Relaxed point defects in BaIrTe3 (Pnma)

Each is one defect in a periodic cell, named by the atoms that it adds and removes. Nearby atoms may have rearranged, and its site needn't be the most stable one. Unless it was free, the lattice is the bulk crystal's, which may come from another functional.

One Ba vacancy (Ba11Ir12Te36), relaxed in r2SCAN:
59
Lattice="9.1001 4.1679 0 -9.1001 8.3359 0 -18.2003 16.6718 16.1698" pbc="T T T"
Te -3.004 9.345 0.133
Ir 1.55 5.201 0.719
Ir -7.601 9.359 0.79
Ir 1.582 9.377 0.804
Te -0.051 3.143 1.378
Te -0.047 7.282 1.36
Te -0.066 11.434 1.403
Ba 5.474 7.303 2.62
Ba -3.767 7.253 2.761
Ba -3.73 11.474 2.769
Te -6.458 13.617 3.19
Te 2.655 9.28 3.258
Te -6.474 9.378 3.257
Te -1.886 9.312 4.77
Te -11.017 13.563 4.876
Te -1.914 13.576 4.855
Ba 0.815 11.441 5.274
Ba -8.244 11.492 5.353
Ba -8.227 15.605 5.447
Te -4.624 11.478 6.68
Te -13.736 15.625 6.703
Te -4.608 15.64 6.723
Ir -12.113 17.711 7.221
Ir -12.137 13.566 7.349
Ir -3.034 13.552 7.339
Te -7.596 9.36 8.028
Te -10.588 19.78 8.038
Te -10.602 11.481 8.13
Te -10.605 15.659 8.137
Te -7.504 17.761 8.085
Te -7.627 13.52 8.214
Ir -6.061 11.392 8.925
Ir -6.066 15.638 8.924
Ir -15.147 15.705 8.969
Te -4.531 13.522 9.539
Te -13.476 17.732 9.47
Te -13.586 13.569 9.584
Ba -9.595 17.807 10.771
Ba -10.285 21.821 10.787
Ba -10.001 13.592 10.924
Te -16.286 19.25 11.316
Te -16.193 16.272 11.396
Te -7.154 15.57 11.454
Te -20.975 19.795 12.918
Te -11.809 16.217 12.957
Te -11.849 19.229 13.009
Ba -23.574 22.113 13.336
Ba -14.526 21.626 13.385
Te -18.17 21.874 14.703
Te -18.043 26.063 14.744
Te -18.194 17.689 14.758
Ir -10.622 19.714 15.343
Ir -19.694 24.035 15.298
Ir -19.739 19.796 15.376
Te -15.169 19.715 16.135
Te -12.175 21.837 16.087
Te -21.267 21.947 16.064
Te -24.273 24.017 16.115
Te -15.134 23.961 16.054
